Relaxed structures: P-6m2 GaSe(0001) on P213 FeSi(100)

5 cells of GaSe(0001) on 3 of FeSi(100), with [10-10] along [011]; the film is strained by −0.7% and −4.5% in the plane and +1.7% along its normal. The learned potential PET-MAD placed the film on the substrate, for up to three pairs of terminations. DFT then relaxed up to 6 Å on each side of the interface, with the rest of the substrate held and the rest of the film rigid, and the same atoms of each slab alone.

The interface (66 Fe, 40 Ga, 40 Se and 66 Si atoms), relaxed in r2SCAN+rVV10:
212
Lattice="4.3987 4.3987 0 -8.7973 4.3987 0 0 0 69.12" pbc="T T F"
Si -0.514 1.784 7.339
Si -4.913 6.183 7.339
Si -0.514 6.183 7.339
Fe -2.708 2.608 7.374
Fe 1.69 2.608 7.374
Fe -2.708 7.007 7.374
Si -6.999 4.802 8.006
Si -2.601 4.802 8.006
Si 1.798 4.802 8.006
Fe -4.859 3.939 8.216
Fe -0.46 3.939 8.216
Fe 3.938 3.939 8.216
Fe 0.479 1.694 9.447
Fe -3.919 6.093 9.447
Fe 0.479 6.093 9.447
Si -1.795 2.604 9.484
Si 2.604 2.604 9.484
Si -1.795 7.003 9.484
Si -3.997 3.992 10.31
Si 0.401 3.992 10.31
Si -3.997 8.391 10.31
Fe -6.106 4.891 10.402
Fe -1.707 4.891 10.402
Fe 2.691 4.892 10.402
Fe -2.693 2.692 11.6
Fe 1.706 2.692 11.6
Fe -2.693 7.091 11.6
Si -0.408 1.797 11.698
Si -4.806 6.195 11.698
Si -0.408 6.195 11.698
Si -6.999 4.8 12.493
Si -2.601 4.8 12.493
Si 1.798 4.8 12.493
Fe -4.895 3.902 12.588
Fe -0.497 3.902 12.588
Fe 3.902 3.902 12.588
Fe 0.497 1.703 13.795
Fe -3.902 6.101 13.795
Fe 0.497 6.101 13.795
Si -1.798 2.601 13.89
Si 2.601 2.601 13.89
Si -1.798 6.999 13.89
Si -3.997 3.997 14.693
Si 0.401 3.997 14.693
Si -3.997 8.396 14.693
Fe -6.101 4.895 14.788
Fe -1.703 4.895 14.788
Fe 2.696 4.895 14.788
Fe -2.696 2.696 15.994
Fe 1.703 2.696 15.994
Fe -2.696 7.095 15.994
Si -0.401 1.798 16.089
Si -4.8 6.197 16.089
Si -0.401 6.197 16.089
Si -6.999 4.8 16.892
Si -2.601 4.8 16.892
Si 1.798 4.8 16.892
Fe -4.895 3.902 16.987
Fe -0.497 3.902 16.987
Fe 3.902 3.902 16.987
Fe 0.497 1.703 18.193
Fe -3.902 6.101 18.193
Fe 0.497 6.101 18.193
Si -1.798 2.601 18.289
Si 2.601 2.601 18.289
Si -1.798 6.999 18.289
Si -3.997 3.997 19.091
Si 0.401 3.997 19.091
Si -3.997 8.396 19.091
Fe -6.101 4.895 19.186
Fe -1.703 4.895 19.186
Fe 2.696 4.895 19.186
Fe -2.696 2.696 20.393
Fe 1.703 2.696 20.393
Fe -2.696 7.095 20.393
Si -0.401 1.798 20.488
Si -4.8 6.197 20.488
Si -0.401 6.197 20.488
Si -6.999 4.8 21.291
Si -2.601 4.8 21.291
Si 1.798 4.8 21.291
Fe -4.895 3.902 21.386
Fe -0.497 3.902 21.386
Fe 3.902 3.902 21.386
Fe 0.497 1.703 22.592
Fe -3.902 6.101 22.592
Fe 0.497 6.101 22.592
Si -1.798 2.601 22.687
Si 2.601 2.601 22.687
Si -1.798 6.999 22.687
Si -3.997 3.997 23.49
Si 0.401 3.997 23.49
Si -3.997 8.396 23.49
Fe -6.101 4.895 23.585
Fe -1.703 4.895 23.585
Fe 2.696 4.895 23.585
Fe -2.696 2.696 24.791
Fe 1.703 2.696 24.791
Fe -2.696 7.095 24.791
Si -0.401 1.798 24.887
Si -4.8 6.197 24.887
Si -0.401 6.197 24.887
Si -7.004 4.798 25.692
Si -2.602 4.798 25.697
Si 1.79 4.803 25.694
Fe -4.89 3.905 25.778
Fe -0.493 3.905 25.779
Fe -4.892 8.302 25.767
Fe 0.492 1.7 26.976
Fe -3.9 6.102 26.98
Fe 0.489 6.107 26.988
Si -1.802 2.625 27.087
Si 2.602 2.615 27.067
Si -1.791 7.011 27.083
Si -3.998 4.002 27.925
Si 0.408 3.988 27.915
Fe -6.092 4.91 27.933
Fe 2.692 4.917 27.925
Si -4.005 8.379 27.895
Fe -1.697 4.907 27.96
Fe 1.747 2.629 29.136
Fe -2.703 2.662 29.176
Fe -2.672 7.043 29.15
Si -0.415 1.794 29.352
Si -4.798 6.227 29.38
Si -0.439 6.205 29.427
Si -7.159 4.812 29.95
Si 1.694 4.801 29.989
Fe -0.455 3.922 30.128
Fe 3.861 4.018 30.145
Si -2.677 4.79 30.062
Fe -4.96 4.059 30.168
Se 0.256 3.094 32.419
Se -5.638 4.664 32.476
Se -4.872 8.303 32.474
Se -3.151 2.139 32.656
Se -2.247 5.649 32.717
Ga 2.387 2.391 33.591
Ga -1.096 1.545 33.758
Ga -2.856 7.726 33.774
Ga -3.714 4.149 33.895
Ga -0.188 5.026 33.852
Ga -6.387 6.786 36.14
Ga -1.084 1.509 36.202
Ga -0.219 5.023 36.245
Ga -2.86 7.689 36.209
Ga -3.741 4.147 36.269
Se -3.131 2.119 37.413
Se 0.388 2.998 37.413
Se -5.77 4.758 37.413
Se -2.251 5.638 37.413
Se -4.89 8.277 37.413
Se -1.089 1.52 40.733
Se -3.728 4.159 40.733
Se -0.209 5.039 40.733
Se -6.367 6.798 40.733
Se -2.848 7.678 40.733
Ga -5.212 2.676 41.931
Ga -1.693 3.556 41.931
Ga 1.826 4.435 41.931
Ga -7.851 5.315 41.931
Ga -4.332 6.195 41.931
Ga -5.209 2.677 44.359
Ga -1.69 3.557 44.359
Ga 1.829 4.436 44.359
Ga -7.849 5.316 44.359
Ga -4.33 6.196 44.359
Se -1.087 1.522 45.56
Se -3.726 4.162 45.56
Se -0.207 5.041 45.56
Se -6.365 6.801 45.56
Se -2.847 7.681 45.56
Se -3.131 2.118 48.879
Se 0.388 2.998 48.879
Se -5.771 4.757 48.879
Se -2.252 5.637 48.879
Se -4.891 8.276 48.879
Ga -1.097 1.514 50.078
Ga -3.736 4.153 50.078
Ga -0.217 5.032 50.078
Ga -6.376 6.792 50.078
Ga -2.857 7.672 50.078
Ga -1.096 1.513 52.506
Ga -3.735 4.152 52.506
Ga -0.216 5.032 52.506
Ga -6.374 6.792 52.506
Ga -2.855 7.671 52.506
Se -3.131 2.119 53.708
Se 0.388 2.998 53.708
Se -5.77 4.758 53.708
Se -2.251 5.638 53.708
Se -4.89 8.277 53.708
Se -1.089 1.52 57.027
Se -3.728 4.159 57.027
Se -0.209 5.039 57.027
Se -6.367 6.798 57.027
Se -2.848 7.678 57.027
Ga -5.213 2.674 58.227
Ga -1.694 3.554 58.227
Ga 1.825 4.433 58.227
Ga -7.852 5.313 58.227
Ga -4.333 6.193 58.227
Ga -5.214 2.675 60.66
Ga -1.695 3.555 60.66
Ga 1.824 4.435 60.66
Ga -7.853 5.315 60.66
Ga -4.334 6.194 60.66
Se -1.091 1.521 61.862
Se -3.73 4.16 61.862
Se -0.211 5.04 61.862
Se -6.369 6.8 61.862
Se -2.85 7.679 61.862

The strained slab of P-6m2 GaSe(0001) alone (40 Ga and 40 Se atoms), relaxed in r2SCAN+rVV10:
80
Lattice="4.3987 4.3987 0 -8.7973 4.3987 0 0 0 43.2" pbc="T T F"
Se -3.113 2.131 6.957
Se 0.405 3.011 6.958
Se -5.752 4.771 6.957
Se -2.233 5.65 6.958
Se -4.872 8.29 6.957
Ga -1.081 1.525 8.161
Ga -3.719 4.164 8.161
Ga -0.2 5.044 8.161
Ga -6.358 6.804 8.16
Ga -2.839 7.684 8.16
Ga -1.08 1.524 10.595
Ga -3.719 4.163 10.595
Ga -0.2 5.042 10.595
Ga -6.359 6.802 10.595
Ga -2.839 7.682 10.595
Se -3.114 2.13 11.794
Se 0.405 3.01 11.794
Se -5.753 4.769 11.794
Se -2.234 5.649 11.794
Se -4.874 8.288 11.794
Se -1.072 1.531 15.113
Se -3.711 4.17 15.113
Se -0.192 5.05 15.113
Se -6.35 6.809 15.113
Se -2.832 7.689 15.113
Ga -5.195 2.687 16.312
Ga -1.676 3.567 16.312
Ga 1.843 4.447 16.312
Ga -7.834 5.326 16.312
Ga -4.315 6.206 16.312
Ga -5.193 2.688 18.74
Ga -1.674 3.568 18.74
Ga 1.845 4.448 18.74
Ga -7.832 5.328 18.74
Ga -4.313 6.207 18.74
Se -1.07 1.534 19.941
Se -3.71 4.173 19.941
Se -0.191 5.053 19.941
Se -6.349 6.812 19.941
Se -2.83 7.692 19.941
Se -3.115 2.129 23.259
Se 0.404 3.009 23.259
Se -5.754 4.768 23.259
Se -2.235 5.648 23.259
Se -4.874 8.287 23.259
Ga -1.081 1.525 24.459
Ga -3.72 4.164 24.459
Ga -0.201 5.044 24.459
Ga -6.359 6.803 24.459
Ga -2.84 7.683 24.459
Ga -1.079 1.525 26.887
Ga -3.718 4.164 26.887
Ga -0.199 5.044 26.887
Ga -6.357 6.803 26.887
Ga -2.838 7.683 26.887
Se -3.114 2.13 28.089
Se 0.405 3.01 28.089
Se -5.753 4.769 28.089
Se -2.234 5.649 28.089
Se -4.874 8.288 28.089
Se -1.072 1.531 31.408
Se -3.711 4.17 31.408
Se -0.192 5.05 31.408
Se -6.35 6.809 31.408
Se -2.832 7.689 31.408
Ga -5.196 2.685 32.608
Ga -1.677 3.565 32.608
Ga 1.842 4.445 32.608
Ga -7.835 5.324 32.608
Ga -4.316 6.204 32.608
Ga -5.197 2.687 35.041
Ga -1.678 3.567 35.041
Ga 1.841 4.446 35.041
Ga -7.836 5.326 35.041
Ga -4.317 6.206 35.041
Se -1.074 1.533 36.243
Se -3.713 4.172 36.243
Se -0.194 5.052 36.243
Se -6.353 6.811 36.243
Se -2.834 7.691 36.243

The interface (66 Fe, 40 Ga, 40 Se and 66 Si atoms), relaxed in r2SCAN+rVV10:
212
Lattice="4.3987 4.3987 0 -8.7973 4.3987 0 0 0 69.12" pbc="T T F"
Si -0.514 1.784 7.34
Si -4.913 6.183 7.34
Si -0.514 6.183 7.34
Fe -2.708 2.608 7.374
Fe 1.69 2.608 7.374
Fe -2.708 7.007 7.374
Si -6.999 4.802 8.006
Si -2.601 4.802 8.006
Si 1.798 4.802 8.006
Fe -4.859 3.939 8.217
Fe -0.46 3.939 8.217
Fe 3.938 3.939 8.217
Fe 0.479 1.694 9.447
Fe -3.919 6.093 9.447
Fe 0.479 6.093 9.447
Si -1.795 2.604 9.484
Si 2.604 2.604 9.484
Si -1.795 7.003 9.484
Si -3.997 3.992 10.31
Si 0.401 3.992 10.31
Si -3.997 8.391 10.31
Fe -6.106 4.891 10.402
Fe -1.707 4.891 10.402
Fe 2.691 4.892 10.402
Fe -2.693 2.692 11.601
Fe 1.706 2.692 11.601
Fe -2.693 7.091 11.601
Si -0.408 1.797 11.698
Si -4.806 6.195 11.698
Si -0.408 6.195 11.698
Si -6.999 4.8 12.494
Si -2.601 4.8 12.494
Si 1.798 4.8 12.494
Fe -4.895 3.902 12.589
Fe -0.497 3.902 12.589
Fe 3.902 3.902 12.589
Fe 0.497 1.703 13.795
Fe -3.902 6.101 13.795
Fe 0.497 6.101 13.795
Si -1.798 2.601 13.89
Si 2.601 2.601 13.89
Si -1.798 6.999 13.89
Si -3.997 3.997 14.693
Si 0.401 3.997 14.693
Si -3.997 8.396 14.693
Fe -6.101 4.895 14.788
Fe -1.703 4.895 14.788
Fe 2.696 4.895 14.788
Fe -2.696 2.696 15.994
Fe 1.703 2.696 15.994
Fe -2.696 7.095 15.994
Si -0.401 1.798 16.09
Si -4.8 6.197 16.09
Si -0.401 6.197 16.09
Si -6.999 4.8 16.892
Si -2.601 4.8 16.892
Si 1.798 4.8 16.892
Fe -4.895 3.902 16.988
Fe -0.497 3.902 16.988
Fe 3.902 3.902 16.988
Fe 0.497 1.703 18.194
Fe -3.902 6.101 18.194
Fe 0.497 6.101 18.194
Si -1.798 2.601 18.289
Si 2.601 2.601 18.289
Si -1.798 6.999 18.289
Si -3.997 3.997 19.092
Si 0.401 3.997 19.092
Si -3.997 8.396 19.092
Fe -6.101 4.895 19.187
Fe -1.703 4.895 19.187
Fe 2.696 4.895 19.187
Fe -2.696 2.696 20.393
Fe 1.703 2.696 20.393
Fe -2.696 7.095 20.393
Si -0.401 1.798 20.488
Si -4.8 6.197 20.488
Si -0.401 6.197 20.488
Si -6.999 4.8 21.291
Si -2.601 4.8 21.291
Si 1.798 4.8 21.291
Fe -4.895 3.902 21.386
Fe -0.497 3.902 21.386
Fe 3.902 3.902 21.386
Fe 0.497 1.703 22.592
Fe -3.902 6.101 22.592
Fe 0.497 6.101 22.592
Si -1.798 2.601 22.688
Si 2.601 2.601 22.688
Si -1.798 6.999 22.688
Si -3.997 3.997 23.49
Si 0.401 3.997 23.49
Si -3.997 8.396 23.49
Fe -6.101 4.895 23.585
Fe -1.703 4.895 23.585
Fe 2.696 4.895 23.585
Fe -2.696 2.696 24.792
Fe 1.703 2.696 24.792
Fe -2.696 7.095 24.792
Si -0.401 1.798 24.887
Si -4.8 6.197 24.887
Si -0.401 6.197 24.887
Si -7.004 4.798 25.692
Si -2.603 4.798 25.698
Si 1.79 4.803 25.694
Fe -4.89 3.906 25.778
Fe -0.493 3.905 25.779
Fe -4.892 8.302 25.768
Fe 0.492 1.701 26.976
Fe -3.9 6.102 26.98
Fe 0.489 6.108 26.988
Si -1.802 2.625 27.088
Si 2.602 2.616 27.068
Si -1.791 7.011 27.083
Si -3.999 4.002 27.925
Si 0.408 3.988 27.915
Fe -6.092 4.91 27.933
Fe 2.692 4.917 27.926
Si -4.005 8.379 27.895
Fe -1.698 4.907 27.96
Fe 1.747 2.629 29.136
Fe -2.704 2.663 29.176
Fe -2.673 7.043 29.151
Si -0.416 1.794 29.353
Si -4.799 6.228 29.381
Si -0.439 6.205 29.427
Si -7.16 4.812 29.95
Si 1.693 4.801 29.989
Fe -0.456 3.923 30.128
Fe 3.86 4.019 30.145
Si -2.677 4.79 30.063
Fe -4.96 4.059 30.168
Se 0.251 3.101 32.419
Se -5.644 4.671 32.477
Se -4.877 8.31 32.475
Se -3.158 2.146 32.656
Se -2.253 5.657 32.718
Ga 2.381 2.398 33.591
Ga -1.103 1.552 33.758
Ga -2.861 7.733 33.775
Ga -3.72 4.156 33.896
Ga -0.195 5.033 33.852
Ga -6.392 6.794 36.141
Ga -1.089 1.517 36.203
Ga -0.225 5.032 36.246
Ga -2.865 7.698 36.21
Ga -3.746 4.155 36.27
Se -3.136 2.127 37.414
Se 0.383 3.007 37.414
Se -5.775 4.766 37.414
Se -2.257 5.646 37.414
Se -4.896 8.285 37.414
Se -5.181 2.722 40.733
Se -1.662 3.602 40.733
Se 1.857 4.482 40.733
Se -7.82 5.361 40.733
Se -4.301 6.241 40.733
Ga -3.146 2.118 41.932
Ga 0.372 2.998 41.932
Ga -5.786 4.757 41.932
Ga -2.267 5.637 41.932
Ga -4.906 8.276 41.932
Ga -3.145 2.118 44.36
Ga 0.374 2.997 44.36
Ga -5.784 4.757 44.36
Ga -2.265 5.637 44.36
Ga -4.904 8.276 44.36
Se -5.18 2.723 45.562
Se -1.661 3.603 45.562
Se 1.858 4.483 45.562
Se -7.819 5.362 45.562
Se -4.3 6.242 45.562
Se -3.138 2.124 48.881
Se 0.381 3.004 48.881
Se -5.777 4.763 48.881
Se -2.258 5.643 48.881
Se -4.897 8.282 48.881
Ga -1.103 1.521 50.08
Ga -3.742 4.16 50.08
Ga -0.223 5.04 50.08
Ga -6.381 6.799 50.08
Ga -2.862 7.679 50.08
Ga -1.101 1.522 52.508
Ga -3.74 4.161 52.508
Ga -0.221 5.041 52.508
Ga -6.379 6.8 52.508
Ga -2.86 7.68 52.508
Se -3.136 2.127 53.708
Se 0.383 3.007 53.708
Se -5.775 4.766 53.708
Se -2.257 5.646 53.708
Se -4.896 8.285 53.708
Se -5.181 2.722 57.027
Se -1.662 3.602 57.027
Se 1.857 4.482 57.027
Se -7.82 5.361 57.027
Se -4.301 6.241 57.027
Ga -3.147 2.117 58.226
Ga 0.372 2.996 58.226
Ga -5.786 4.756 58.226
Ga -2.267 5.636 58.226
Ga -4.906 8.275 58.226
Ga -3.147 2.12 60.659
Ga 0.372 3 60.659
Ga -5.786 4.759 60.659
Ga -2.267 5.639 60.659
Ga -4.906 8.278 60.659
Se -5.182 2.725 61.861
Se -1.663 3.605 61.861
Se 1.856 4.484 61.861
Se -7.821 5.364 61.861
Se -4.302 6.244 61.861

The strained slab of P-6m2 GaSe(0001) alone (40 Ga and 40 Se atoms), relaxed in r2SCAN+rVV10:
80
Lattice="4.3987 4.3987 0 -8.7973 4.3987 0 0 0 43.2" pbc="T T F"
Se -3.123 2.142 6.957
Se 0.396 3.022 6.957
Se -5.762 4.781 6.957
Se -2.243 5.661 6.957
Se -4.882 8.3 6.957
Ga -1.09 1.536 8.161
Ga -3.729 4.175 8.161
Ga -0.21 5.055 8.161
Ga -6.368 6.815 8.161
Ga -2.849 7.694 8.161
Ga -1.089 1.536 10.595
Ga -3.728 4.175 10.595
Ga -0.209 5.055 10.595
Ga -6.368 6.814 10.595
Ga -2.849 7.694 10.595
Se -3.124 2.142 11.796
Se 0.395 3.022 11.796
Se -5.763 4.781 11.796
Se -2.244 5.661 11.796
Se -4.883 8.3 11.796
Se -5.168 2.737 15.115
Se -1.649 3.617 15.115
Se 1.87 4.497 15.115
Se -7.807 5.376 15.115
Se -4.288 6.256 15.115
Ga -3.134 2.133 16.314
Ga 0.385 3.013 16.314
Ga -5.773 4.772 16.314
Ga -2.254 5.652 16.314
Ga -4.893 8.291 16.314
Ga -3.132 2.133 18.742
Ga 0.387 3.012 18.742
Ga -5.771 4.772 18.742
Ga -2.253 5.652 18.742
Ga -4.892 8.291 18.742
Se -5.167 2.738 19.944
Se -1.648 3.618 19.944
Se 1.87 4.497 19.944
Se -7.807 5.377 19.944
Se -4.288 6.257 19.944
Se -3.125 2.139 23.263
Se 0.394 3.019 23.263
Se -5.764 4.778 23.263
Se -2.246 5.658 23.263
Se -4.885 8.297 23.263
Ga -1.09 1.536 24.462
Ga -3.73 4.175 24.462
Ga -0.211 5.055 24.462
Ga -6.369 6.814 24.462
Ga -2.85 7.694 24.462
Ga -1.088 1.537 26.89
Ga -3.727 4.176 26.89
Ga -0.208 5.056 26.89
Ga -6.366 6.815 26.89
Ga -2.847 7.695 26.89
Se -3.124 2.142 28.09
Se 0.395 3.022 28.09
Se -5.763 4.781 28.09
Se -2.244 5.661 28.09
Se -4.883 8.3 28.09
Se -5.168 2.737 31.409
Se -1.649 3.617 31.409
Se 1.87 4.497 31.409
Se -7.807 5.376 31.409
Se -4.288 6.256 31.409
Ga -3.134 2.132 32.608
Ga 0.385 3.011 32.608
Ga -5.773 4.771 32.608
Ga -2.254 5.651 32.608
Ga -4.893 8.29 32.608
Ga -3.134 2.135 35.041
Ga 0.385 3.015 35.041
Ga -5.774 4.774 35.041
Ga -2.255 5.654 35.041
Ga -4.894 8.293 35.041
Se -5.17 2.74 36.243
Se -1.651 3.62 36.243
Se 1.868 4.5 36.243
Se -7.809 5.379 36.243
Se -4.29 6.259 36.243
